Relaxed structures: amorphous SiO2/HfO2 with an oxide layer of 75% W and 25% Cs

Each slab has the added oxide between SiO2 below and HfO2 above. Learned potentials melted, quenched and relaxed it. DFT then relaxed only its middle, for up to 12 steps.

A slab (Cs2Hf24O115Si24W6), relaxed in r2SCAN:
171
Lattice="10.5 0 0 0 10.5 0 0 0 31" pbc="T T F"
O 0.84 8.941 5.357
O 9.098 7.178 5.599
O 3.725 9.862 5.62
O 5.346 7.885 5.676
O 6.382 10.398 5.81
O 1.665 0.791 5.923
O 8.989 4.465 5.861
O 8.192 1.866 6.016
O 2.261 3.598 6.088
O 4.191 5.452 6.052
O 6.791 5.821 6.076
Si 9.937 8.491 6.136
Si 2.143 9.735 6.061
Si 5.168 9.394 6.243
O 8.937 9.77 6.225
Si 8.383 5.905 6.346
Si 7.77 0.373 6.524
Si 5.375 6.476 6.474
Si 1.586 2.216 6.686
Si 9.028 3.075 6.713
O 0.037 2.566 6.892
Si 2.922 4.879 6.88
O 1.899 6.135 7.119
O 2.336 8.826 7.422
O 10.449 7.977 7.59
Si 1.474 7.513 7.898
O 5.347 9.317 7.872
O 8.534 5.994 7.971
O 7.542 0.557 8.12
O 2.355 1.893 8.072
O 5.153 6.781 8.071
O 8.458 3.424 8.211
O 3.437 4.273 8.31
Si 5.214 8.133 8.987
Si 2.932 2.97 9.125
Si 8.52 4.809 9.081
O 1.551 7.207 9.475
Si 8.133 0.851 9.595
O 9.723 1.173 9.619
O 3.887 8.486 9.824
O 9.857 4.897 9.992
O 4.057 2.284 10.06
O 1.705 3.365 10.096
O 7.277 4.933 10.109
O 6.379 8.035 10.125
O 7.129 1.878 10.409
O 0.43 9.362 10.434
O 8.354 10.133 10.668
Si 1.035 7.934 10.834
Si 10.038 0.137 11.004
Si 3.609 8.989 11.334
O 3.351 0.07 11.387
Si 3.823 1.603 11.523
Si 1.255 2.799 11.546
Si 10.131 5.289 11.543
O 0.477 1.425 11.644
O 0.225 6.785 11.646
Si 7.249 5.025 11.734
Si 6.294 7.895 11.757
O 2.301 8.197 11.833
Si 6.724 2.025 11.977
O 6.299 6.291 12.125
O 0.572 4.133 12.223
O 4.846 8.474 12.243
O 5.197 1.618 12.316
O 2.699 2.496 12.319
O 8.721 5.323 12.323
O 6.774 3.614 12.354
O 7.387 8.693 12.595
O 9.777 10.064 12.601
O 7.571 1.021 12.916
Si 8.237 10.025 13.017
Cs 3.444 5.616 13.148
O 8.26 9.774 14.688
O 5.106 3.972 15.06
O 7.754 7.302 15.358
O 5.77 9.501 15.356
O 9.516 2.157 15.53
O 10.25 5.904 15.476
Cs 2.036 2.227 15.556
O 3.075 9.872 15.618
O 2.86 5.644 16.008
O 7.822 4.74 16.054
W 7.51 9.005 16.181
W 8.86 6.165 16.417
W 5.966 4.133 16.535
W 4.387 9.372 16.603
O 7.004 2.502 16.718
W 8.755 1.787 17.009
O 7.774 0.064 17.137
O 5.727 5.845 17.155
O 8.932 8.073 17.293
O 6.2 8.329 17.387
O 1.061 7.264 17.524
O 3.706 7.896 17.494
W 2.156 5.841 17.56
O 1.196 4.331 17.699
O 10.132 0.729 17.763
O 4.823 3.497 17.81
O 4.565 0.139 17.863
O 9.14 3.082 18.231
O 9.31 5.786 18.222
Hf 5.148 7.171 18.809
O 3.499 5.597 18.902
Hf 10.107 7.679 19.04
Hf 10.434 4.101 19.45
O 1.143 9.137 19.535
O 6.429 2.215 19.634
O 1 2.324 19.583
Hf 0.05 0.399 19.684
O 6.133 5.608 19.684
O 0.891 5.939 19.712
O 6.056 9 19.717
O 9.091 9.412 19.734
Hf 5.25 0.466 19.813
Hf 5.014 3.784 19.817
O 3.877 2.058 19.897
O 3.628 7.501 20.503
O 8.789 7.145 20.578
O 8.805 4.111 20.732
O 9.247 1.235 20.878
Hf 2.415 5.872 21.045
Hf 7.569 8.993 21.03
O 3.925 10.323 21.046
Hf 2.318 2.372 21.118
Hf 7.533 5.699 21.143
Hf 2.425 9.074 21.125
Hf 7.73 2.333 21.156
O 3.577 4.169 21.178
O 6.638 0.407 21.492
O 1.33 0.483 21.503
O 1.086 4.02 21.512
O 6.335 3.934 21.618
O 6.49 7.403 21.694
O 1.275 7.46 21.723
O 7.609 2.214 23.244
O 7.612 5.7 23.244
O 7.607 9.202 23.243
O 2.361 2.203 23.252
O 2.363 5.709 23.251
O 2.359 9.205 23.252
O 5.083 2.208 23.439
O 10.335 2.208 23.438
O 5.086 5.706 23.436
O 10.338 5.708 23.443
O 5.081 9.207 23.439
O 10.333 9.207 23.438
Hf 0.952 0.457 23.734
Hf 6.199 0.457 23.727
Hf 0.955 3.957 23.734
Hf 6.206 3.957 23.729
Hf 0.954 7.458 23.736
Hf 6.201 7.457 23.726
Hf 3.62 2.205 24.834
Hf 8.867 2.206 24.828
Hf 3.623 5.705 24.832
Hf 8.867 5.704 24.83
Hf 3.617 9.205 24.835
Hf 8.866 9.205 24.827
O 2.326 0.455 25.206
O 7.576 0.458 25.192
O 2.331 3.958 25.204
O 7.578 3.959 25.205
O 2.329 7.458 25.207
O 7.577 7.454 25.196
O 4.769 0.457 25.259
O 10.016 0.456 25.256
O 4.773 3.956 25.257
O 10.02 3.955 25.258
O 4.771 7.455 25.255
O 10.018 7.458 25.259

A slab (Cs2Hf24O115Si24W6), relaxed in r2SCAN:
171
Lattice="10.5 0 0 0 10.5 0 0 0 31" pbc="T T F"
O 9.739 0.756 5.381
O 1.187 9.284 5.51
O 9.006 8.667 5.708
O 8.738 3.546 5.808
O 8.251 6.157 5.792
Si 10.173 9.781 5.967
O 3.973 8.956 6.11
O 6.047 0.08 6.226
O 2.245 6.961 6.167
Si 9.345 2.083 6.291
O 5.645 2.652 6.317
O 3.972 4.904 6.316
O 6.487 8.022 6.379
Si 2.411 8.58 6.382
Si 8.047 7.609 6.506
Si 8.325 4.835 6.729
O 3.032 2.526 6.835
Si 5.438 9.182 6.785
Si 4.377 3.445 6.949
Si 6.451 1.424 7.029
O 0.265 2.458 6.957
Si 2.793 5.747 7.096
O 8.058 1.578 7.152
Si 1.647 2.975 7.59
O 1.712 4.614 7.567
O 6.914 4.845 7.576
O 10.213 9.863 7.588
O 9.506 5.06 7.842
O 2.159 9.079 7.918
O 8.411 7.379 8.114
O 3.34 6.514 8.408
O 5.422 9.258 8.428
O 4.755 3.789 8.509
O 0.404 7.352 8.511
Si 0.667 8.96 8.532
O 5.941 1.275 8.562
Si 9.608 6.411 8.74
O 1.731 2.239 9.019
Si 6.05 4.673 8.957
Si 5.955 10.419 9.451
O 5.459 6.026 9.703
Si 3.894 6.494 9.92
O 0.46 9.426 9.999
O 7.477 10.103 9.985
O 6.937 3.898 10.09
O 10.438 3.537 10.266
O 9.472 6.03 10.294
Si 1.175 2.509 10.494
O 5.051 0.187 10.779
O 3.07 5.402 10.758
O 3.569 7.88 10.759
Si 9.953 4.771 11.195
O 0.708 1.191 11.257
O 7.942 1.769 11.363
Si 0.459 10.131 11.403
Si 7.971 0.141 11.452
O 2.261 3.122 11.503
Si 7.418 3.313 11.538
O 9.419 10.04 11.942
O 8.685 4.244 12.049
Si 2.308 4.667 11.961
O 0.738 5.191 12.093
Si 3.041 8.493 12.195
O 1.674 9.415 12.195
Si 5.314 10.468 12.395
O 6.888 10.035 12.504
O 6.282 3.427 12.676
O 4.261 9.328 12.835
O 2.651 7.336 13.252
O 5.123 1.237 13.354
O 3.048 4.795 13.363
Si 6.18 2.356 13.965
O 7.624 1.939 14.395
W 2.765 6.166 14.729
Cs 9.621 10.474 14.971
O 1.211 5.675 15.235
O 5.407 3.051 15.257
Cs 8.874 4.391 15.338
O 4.112 5.168 15.573
O 3.205 7.463 15.938
O 7.213 9.347 16.099
O 0.261 8.034 16.579
W 4.385 3.693 16.71
O 3.788 1.988 17.059
O 0.777 1.485 17.197
O 5.651 7.639 17.535
O 2.85 4.331 17.595
O 2.95 9.565 17.59
W 6.93 8.887 17.725
O 8.761 0.499 17.916
O 5.574 4.233 17.888
Hf 3.577 7.743 17.921
O 9.664 5.733 18.116
W 10.409 7.374 18.118
O 8.65 8.178 18.129
Hf 2.587 0.85 18.174
O 5.848 10.29 18.319
O 1.743 6.746 18.42
W 10.094 1.367 18.578
O 9.561 3.087 18.828
O 0.869 10.451 19.163
O 4.051 6.156 19.437
Hf 2.351 4.769 19.497
O 1.661 2.58 19.573
O 7.297 6.076 19.72
O 3.931 0.752 19.769
O 7.203 3.524 19.844
O 4.179 8.717 19.782
Hf 8.853 4.783 19.882
O 0.169 8.053 19.936
O 6.871 8.747 19.853
O 3.953 3.629 20.069
Hf 5.61 4.867 20.09
O 7.163 0.639 20.282
W 5.559 10.233 20.285
O 0.406 4.862 20.427
O 9.783 1.161 20.612
Hf 0.43 9.961 21.082
Hf 0.461 2.76 21.285
O 2.337 6.169 21.287
Hf 3.884 7.465 21.302
Hf 7.396 7.478 21.298
Hf 3.501 2.098 21.358
Hf 7.176 2.303 21.407
O 9.039 6.237 21.477
O 5.603 6.412 21.549
Hf 0.476 6.849 21.554
O 1.743 1.009 21.654
O 5.324 1.1 21.684
O 9.001 3.482 21.75
O 1.917 8.698 21.833
O 5.544 9.03 21.843
O 2.166 3.608 21.947
O 5.718 3.678 21.87
O 9.225 8.963 21.865
O 0.313 2.42 23.489
O 3.838 2.421 23.491
O 7.326 2.418 23.494
O 0.328 7.671 23.487
O 3.848 7.673 23.484
O 7.338 7.67 23.489
O 0.33 4.946 23.687
O 3.836 4.948 23.688
O 7.332 4.949 23.693
O 0.329 10.199 23.68
O 3.833 10.2 23.678
O 7.332 10.2 23.687
Hf 2.081 3.84 23.971
Hf 5.584 3.835 23.98
Hf 9.078 3.834 23.977
Hf 2.082 9.089 23.964
Hf 5.584 9.085 23.968
Hf 9.08 9.085 23.97
Hf 0.325 1.172 25.072
Hf 3.83 1.171 25.073
Hf 7.328 1.172 25.079
Hf 0.334 6.424 25.073
Hf 3.839 6.426 25.072
Hf 7.336 6.425 25.079
O 2.072 2.47 25.439
O 2.089 7.724 25.436
O 5.589 7.722 25.447
O 9.085 7.721 25.45
O 2.079 0.031 25.49
O 5.575 0.025 25.495
O 9.081 0.026 25.497
O 5.578 2.468 25.457
O 9.072 2.469 25.455
O 2.085 5.284 25.496
O 5.583 5.28 25.504
O 9.087 5.278 25.501

A slab (Cs2Hf24O115Si24W6), relaxed in r2SCAN:
171
Lattice="10.5 0 0 0 10.5 0 0 0 31" pbc="T T F"
O 0.157 7.94 5.423
O 8.508 2.124 5.455
O 2.84 7.321 5.505
O 8 7.351 5.466
O 0.565 1.267 5.609
O 2.162 9.77 5.619
O 5.884 2.443 5.694
O 5.411 6.386 5.67
O 3.276 1.653 5.826
O 7.429 4.682 5.823
O 9.048 9.944 5.821
Si 1.643 8.293 6.002
Si 9.534 1 6.088
Si 7.337 3.072 6.128
Si 6.974 6.236 6.141
Si 9.2 8.319 6.072
Si 1.981 0.748 6.235
Si 3.934 6.487 6.364
Si 4.66 1.943 6.644
O 3.195 5.057 6.589
O 4.979 0.571 7.46
O 1.437 8.235 7.599
O 9.583 1.3 7.691
O 7.467 2.858 7.737
O 4.41 3.12 7.734
O 7.012 6.582 7.743
O 9.196 7.953 7.675
O 4.149 7.168 7.806
O 1.915 0.639 7.88
Si 3.121 4.091 7.877
O 1.792 3.168 8.009
O 7.395 0.229 8.306
Si 8.22 1.629 8.495
Si 5.835 0.018 8.713
Si 8.152 7.243 8.703
Si 1.863 1.843 8.972
O 5.349 9.028 9.086
O 3.127 4.945 9.231
Si 1.411 8.291 9.183
Si 4.305 7.811 9.266
O 8.676 6.031 9.649
O 7.681 8.391 9.746
O 2.925 8.519 9.726
O 0.898 6.862 9.764
O 3.202 1.892 9.92
O 0.475 9.41 9.894
O 5.764 0.951 10.028
O 8.478 2.141 9.979
O 0.675 1.801 10.056
O 4.622 6.63 10.391
Si 3.623 5.34 10.706
Si 8.61 5.783 11.264
Si 3.566 2.41 11.431
O 4.177 3.944 11.378
Si 0.969 6.59 11.371
Si 7.696 8.605 11.361
Si 8.378 2.702 11.49
Si 0.167 9.373 11.503
Si 6.051 0.772 11.606
O 8.017 4.293 11.56
O 2.373 5.824 11.643
Si 0.713 1.76 11.685
O 9.076 9.358 11.733
O 10.15 5.765 11.808
O 6.51 9.682 11.831
O 7.733 7.038 11.894
O 0.925 8.057 12.101
O 0.759 0.211 12.191
O 4.606 1.361 12.178
O 7.204 1.784 12.151
O 2.113 2.429 12.204
O 9.841 2.466 12.18
O 9.236 7.88 14.254
Cs 2.749 10.061 15.227
W 9.129 7.945 15.956
O 7.552 1.678 16.221
O 4.82 7.816 16.222
O 2.534 2.714 16.298
O 7.717 9.346 16.399
O 10.283 9.278 16.446
O 7.482 6.995 16.454
O 10.185 6.612 16.615
W 6.227 8.257 17.128
O 0.611 1.082 17.338
W 7.322 0.72 17.618
W 1.463 2.654 17.649
O 5.779 10.088 17.551
O 0.825 4.352 17.691
Cs 5.001 4.715 17.769
O 1.94 9.386 17.97
O 8.872 0.146 18.336
W 0.315 9.848 18.342
Hf 0.695 6.25 18.412
O 6.623 1.9 18.809
O 6.173 7.616 18.782
O 2.487 6.771 18.874
O 10.16 8.092 18.888
O 2.615 2.455 18.992
O 10.133 2.45 19.298
O 0.607 10.43 20.025
O 0.236 5.748 20.263
O 4.717 6.315 20.619
O 7.988 6.363 20.639
O 4.607 1.145 20.69
O 4.66 3.645 20.656
O 8.146 3.63 20.7
Hf 3.037 7.513 20.676
O 4.579 8.868 20.653
O 8.033 8.901 20.728
O 8.146 1.218 20.801
Hf 6.305 2.256 20.93
Hf 3.008 2.417 21.015
W 9.64 2.45 20.967
Hf 6.327 7.582 20.957
Hf 9.648 7.563 20.974
O 1.131 8.206 21.062
O 1.031 3.172 21.16
O 2.664 6.015 22.023
O 2.623 0.788 22.118
Hf 1.099 9.943 22.143
O 10.072 0.988 22.165
Hf 0.933 4.965 22.165
Hf 4.602 4.999 22.18
Hf 8.01 5.051 22.222
Hf 4.544 10.202 22.165
Hf 8.067 10.242 22.211
O 6.322 0.866 22.426
O 6.31 6.179 22.521
O 9.791 6.187 22.535
O 6.34 3.616 22.6
O 9.682 3.635 22.628
O 6.308 8.878 22.628
O 9.755 8.926 22.639
O 2.987 3.604 22.68
O 2.916 8.844 22.66
O 1.073 4.768 24.316
O 4.57 4.775 24.313
O 8.071 4.769 24.311
O 1.073 10.016 24.315
O 4.571 10.024 24.311
O 8.068 10.019 24.312
O 1.07 2.239 24.507
O 4.57 2.247 24.505
O 8.072 2.242 24.507
O 1.07 7.489 24.509
O 4.571 7.497 24.512
O 8.071 7.492 24.502
Hf 2.82 3.359 24.797
Hf 6.321 3.36 24.794
Hf 9.822 3.356 24.797
Hf 2.819 8.608 24.799
Hf 6.321 8.61 24.795
Hf 9.821 8.605 24.794
Hf 1.07 0.77 25.899
Hf 4.57 0.773 25.895
Hf 8.069 0.771 25.897
Hf 1.07 6.019 25.9
Hf 4.57 6.023 25.9
Hf 8.07 6.022 25.894
O 2.82 1.919 26.323
O 6.319 1.921 26.32
O 9.82 1.917 26.326
O 2.821 4.727 26.272
O 6.321 4.728 26.268
O 9.82 4.726 26.268
O 2.818 7.169 26.327
O 6.323 7.17 26.322
O 9.818 7.168 26.323
O 2.822 9.977 26.272
O 6.321 9.978 26.27
O 9.819 9.976 26.266

A slab (Cs2Hf24O115Si24W6), relaxed in r2SCAN:
171
Lattice="10.5 0 0 0 10.5 0 0 0 31" pbc="T T F"
O 2.934 7.616 5.398
O 2.021 5.082 5.551
O 2.283 10.496 5.766
O 10.009 3.853 5.917
O 4.697 5.555 5.956
Si 3.159 6.142 6.082
O 1.854 2.555 6.171
O 7.084 4.106 6.172
Si 1.091 3.98 6.35
Si 2.674 8.983 6.28
O 6.705 0.15 6.53
Si 2.622 1.268 6.75
O 4.266 1.364 6.737
O 9.384 10.019 6.727
Si 8.585 3.684 6.763
Si 6.032 5.204 6.846
O 4.204 9.258 6.857
Si 5.177 0.056 7.137
O 8.49 2.088 7.107
O 6.965 6.523 7.099
O 1.292 8.655 7.111
Si 8.154 0.487 7.258
O 9.471 7.399 7.33
Si 10.236 8.835 7.522
O 2.877 6.383 7.669
O 1.141 4.42 7.916
O 8.774 4.814 7.944
Si 8.352 6.4 7.962
O 2.164 1.002 8.31
O 5.543 4.683 8.32
Si 2.068 5.465 8.732
O 5.476 10.496 8.7
O 8.065 0.122 8.836
O 10.206 9.215 9.103
O 3.208 4.636 9.527
O 7.997 6.784 9.477
Si 4.803 4.762 9.721
O 1.22 6.406 9.768
Si 9.045 10.007 9.946
Si 2.435 0.995 9.953
O 0.149 2.924 10.037
O 5.073 6.264 10.25
Si 5.126 10.263 10.232
O 3.533 10.323 10.256
O 7.914 2.781 10.526
O 5.451 3.592 10.644
O 3.113 2.292 10.683
O 9.342 0.707 10.925
Si 9.482 2.34 10.854
O 5.447 8.824 10.945
O 8.353 8.92 10.927
O 1.329 0.47 11.001
Si 8.268 7.319 10.956
O 5.907 0.951 11.051
Si 6.495 2.484 11.193
Si 0.759 6.928 11.231
Si 5.407 7.266 11.436
O 9.657 6.652 11.492
O 0.957 8.504 11.478
O 6.968 6.967 11.905
Si 3.11 2.941 12.164
O 3.521 4.512 12.213
Si 1.208 9.909 12.202
O 1.636 6.245 12.394
O 9.598 2.684 12.509
O 4.282 7.013 12.602
O 1.654 2.733 12.797
O 6.641 2.685 12.829
Si 3.11 5.89 12.969
O 0.031 10.445 13.195
O 4.15 2.282 13.265
O 2.465 9.8 13.284
Cs 5.91 9.954 13.822
W 0.231 2.236 13.888
Cs 8.691 5.574 14.125
O 5.763 4.885 14.213
W 5.536 3.189 14.278
O 8.61 8.834 14.311
O 2.933 5.647 14.542
O 9.235 1.262 14.754
Si 2.127 10.19 14.85
O 1.566 1.215 14.923
O 0.099 3.614 14.878
W 9.639 9.998 15.056
O 0.84 9.293 15.419
O 6.522 2.513 15.615
O 4.191 3.271 15.781
O 3.412 9.842 15.761
Hf 3.119 4.892 16.358
O 10.367 6.753 16.535
O 8.819 10.122 16.684
O 7.569 6.274 16.9
O 5.965 0.388 17.012
O 4.33 6.308 16.991
O 1.318 4.363 17.097
O 0.549 1.625 17.46
Hf 5.393 2.442 17.486
O 9.063 3.689 17.483
Hf 4.411 9.732 17.479
W 9.128 6.652 17.723
W 0.234 3.208 18.017
O 6.016 8.501 17.972
O 6.321 4.234 18.137
O 3.73 3.85 18.195
Hf 5.893 6.328 18.16
Hf 7.55 10.048 18.236
O 3.956 1.113 18.34
O 8.823 8.263 18.373
O 6.954 1.779 18.774
O 3.317 9.176 19.053
O 9.541 5.621 19.191
O 2.244 6.087 19.224
Hf 7.814 3.449 19.325
O 1.587 3.328 19.534
O 9.73 2.827 19.697
O 4.65 5.966 19.819
O 8.621 10.385 19.821
W 3.2 4.564 19.857
Hf 2.901 0.625 20.047
O 7.166 6.546 19.953
Hf 2.057 7.912 20.085
O 1.256 9.92 20.192
O 4.462 3.44 20.662
O 0.139 7.723 20.672
O 5.876 8.967 20.874
Hf 9.004 6.601 21.033
O 7.224 3.862 21.205
Hf 9.923 9.803 21.153
Hf 5.618 7.043 21.307
Hf 0.451 3.023 21.384
O 4.217 0.601 21.483
O 1.968 1.638 21.502
O 2.299 4.604 21.478
O 3.271 7.758 21.571
O 8.449 8.405 21.743
O 9.684 4.756 21.784
O 9.759 1.318 21.887
Hf 5.664 3.389 22.376
Hf 5.692 10.086 22.5
O 4.849 5.346 22.561
O 6.6 1.555 22.71
O 7.258 6.431 22.715
O 5.223 7.996 23.135
O 1.696 9.805 23.134
O 1.331 3.161 23.259
O 1.55 6.42 23.274
O 9.706 9.78 23.257
Hf 2.907 1.169 23.396
Hf 8.513 1.026 23.548
O 3.955 2.987 23.548
Hf 8.546 4.848 23.513
O 9.592 6.639 23.511
Hf 2.85 4.781 23.573
Hf 3.138 8.205 23.582
O 9.201 2.944 23.753
O 4.134 10.129 23.82
Hf 8.209 8.148 23.919
O 7.206 9.942 23.916
O 6.637 4.361 24.293
Hf 5.763 6.225 24.372
O 3.768 6.372 24.634
Hf 0.514 9.878 24.846
Hf 0.338 2.993 24.953
Hf 0.453 6.531 24.972
O 1.726 1.21 25.059
O 9.722 1.028 25.24
O 1.807 8.256 25.212
O 1.719 4.636 25.282
O 9.742 4.819 25.294
O 7.039 7.352 25.324
O 9.78 8.289 25.397

A slab (Cs2Hf24O115Si24W6), relaxed in r2SCAN:
171
Lattice="10.5 0 0 0 10.5 0 0 0 31" pbc="T T F"
O 0.076 7.246 5.315
O 2.615 6.814 5.491
O 7.717 6.801 5.844
O 3.907 4.44 5.896
O 5.443 2.107 5.982
O 6.523 4.466 6.033
O 1.752 9.341 5.957
O 3.986 0.092 6.141
O 5.176 6.732 6.133
Si 1.427 7.761 6.067
Si 9.23 7.217 6.244
Si 3.738 6.014 6.324
O 6.92 10.473 6.327
O 9.103 8.836 6.43
Si 5.208 3.607 6.459
Si 6.545 5.991 6.6
Si 5.449 0.635 6.661
Si 2.524 10.424 6.889
O 1.488 1.186 7.115
Si 8.323 10.082 7.098
O 9.348 0.839 7.3
O 10.342 3.313 7.329
O 9.539 5.99 7.288
O 1.266 7.563 7.683
Si 0.108 1.765 7.809
O 3.376 6.123 7.909
O 5.057 3.62 8.075
Si 10.142 4.735 8.109
O 5.37 0.556 8.28
O 6.45 5.825 8.251
O 2.964 9.984 8.408
O 7.96 9.428 8.524
O 1.083 5.178 8.72
Si 2.001 6.512 8.68
Si 5.653 4.68 9.138
Si 4.172 0.146 9.286
O 0.516 1.79 9.332
O 9.283 4.337 9.517
O 6.552 3.771 10.119
O 4.455 5.224 10.097
O 2.257 7.175 10.109
Si 8.385 9.591 10.082
O 4.837 9.475 10.227
O 3.715 1.304 10.323
O 9.772 10.35 10.488
O 8.494 8.06 10.591
Si 0.083 1.222 10.753
O 7.203 10.35 10.879
Si 9.358 3.941 11.119
O 6.871 6.041 11.233
O 2.826 3.498 11.327
O 9.712 2.39 11.399
Si 3.857 4.737 11.528
Si 5.867 9.607 11.459
O 1.438 1.107 11.636
Si 2.872 1.899 11.579
Si 6.647 4.477 11.576
Si 2.388 7.373 11.743
O 10.371 4.985 11.817
Si 7.665 7.323 11.763
O 8.049 3.982 12.139
O 6.434 8.283 12.217
O 3.087 5.936 12.255
O 0.808 7.372 12.264
O 5.231 4.287 12.374
O 3.115 8.584 12.397
O 5.276 0.005 12.638
Si 10.275 6.269 12.801
O 8.756 6.89 12.876
O 3.452 1.795 13.099
W 4.85 0.985 14.107
O 0.187 5.869 14.305
Cs 1.094 9.729 14.339
O 6.429 1.583 14.465
Cs 4.764 7.228 14.866
O 4.297 10.3 15.245
O 7.32 8.857 15.549
O 2.289 4.131 15.692
O 4.585 2.486 15.847
O 8.848 0.68 15.954
O 10.303 3.179 16.138
Hf 0.438 5.191 16.072
O 7.296 2.97 16.546
W 8.975 2.182 16.85
O 9.151 5.922 16.837
Si 5.883 2.212 16.88
W 3.388 3.66 17.039
O 1.423 6.534 17.083
W 7.319 9.557 17.111
O 6.337 0.707 17.245
O 6.457 5.555 17.214
O 3.605 5.259 17.686
O 6.058 8.569 17.922
O 8.821 9.08 17.954
O 2.249 2.892 18.117
O 5.148 3.006 18.104
W 7.917 5.495 18.108
O 8.988 3.914 18.33
O 9.183 1.462 18.436
Hf 2.073 6.532 18.956
O 7.96 6.88 19.302
O 3.901 7.161 19.632
O 1.057 4.917 19.657
O 0.42 7.404 19.724
O 7.121 4.536 19.802
O 4.051 9.884 19.786
Hf 5.408 8.547 19.941
O 0.163 10.145 19.933
O 7.16 1.943 20.039
O 3.723 1.988 20.126
Hf 9.261 8.522 20.078
O 7.337 9.485 20.122
O 0.306 2.19 20.244
Hf 8.911 2.904 20.152
O 3.79 4.497 20.167
Hf 5.426 3.081 20.331
Hf 2.094 3.16 20.353
O 5.822 6.976 21.318
Hf 3.731 0.413 21.439
Hf 7.438 5.767 21.432
Hf 0.441 5.884 21.45
W 0.36 0.522 21.466
Hf 7.179 0.45 21.494
Hf 4.022 5.955 21.456
O 2.192 6.765 21.485
O 9.1 6.942 21.54
O 9.078 1.439 21.698
O 9.088 4.324 21.689
O 1.944 1.591 21.792
O 5.485 1.61 21.786
O 5.656 4.416 21.921
O 5.477 9.579 21.901
O 9.308 9.55 21.902
O 1.837 9.741 21.919
O 1.83 4.272 21.992
O 0.304 5.503 23.545
O 3.787 5.504 23.547
O 7.297 5.498 23.543
O 0.3 0.256 23.565
O 3.791 0.256 23.564
O 7.297 0.252 23.562
O 7.298 2.969 23.748
O 0.301 8.228 23.747
O 3.797 8.229 23.747
O 7.299 8.224 23.741
O 0.299 2.974 23.757
O 3.799 2.975 23.758
Hf 2.048 4.091 24.036
Hf 5.549 4.086 24.031
Hf 9.049 4.085 24.031
Hf 2.049 9.347 24.045
Hf 5.549 9.342 24.04
Hf 9.05 9.341 24.04
Hf 7.299 1.502 25.148
Hf 0.301 6.751 25.132
Hf 3.797 6.753 25.133
Hf 7.299 6.75 25.127
Hf 0.298 1.504 25.152
Hf 3.798 1.505 25.151
O 2.048 0.209 25.527
O 5.549 0.206 25.517
O 9.048 0.204 25.52
O 2.047 5.459 25.511
O 5.547 5.457 25.498
O 9.05 5.454 25.499
O 9.045 2.65 25.569
O 2.049 2.654 25.57
O 5.552 2.651 25.57
O 2.049 7.901 25.564
O 5.551 7.897 25.559
O 9.047 7.895 25.557
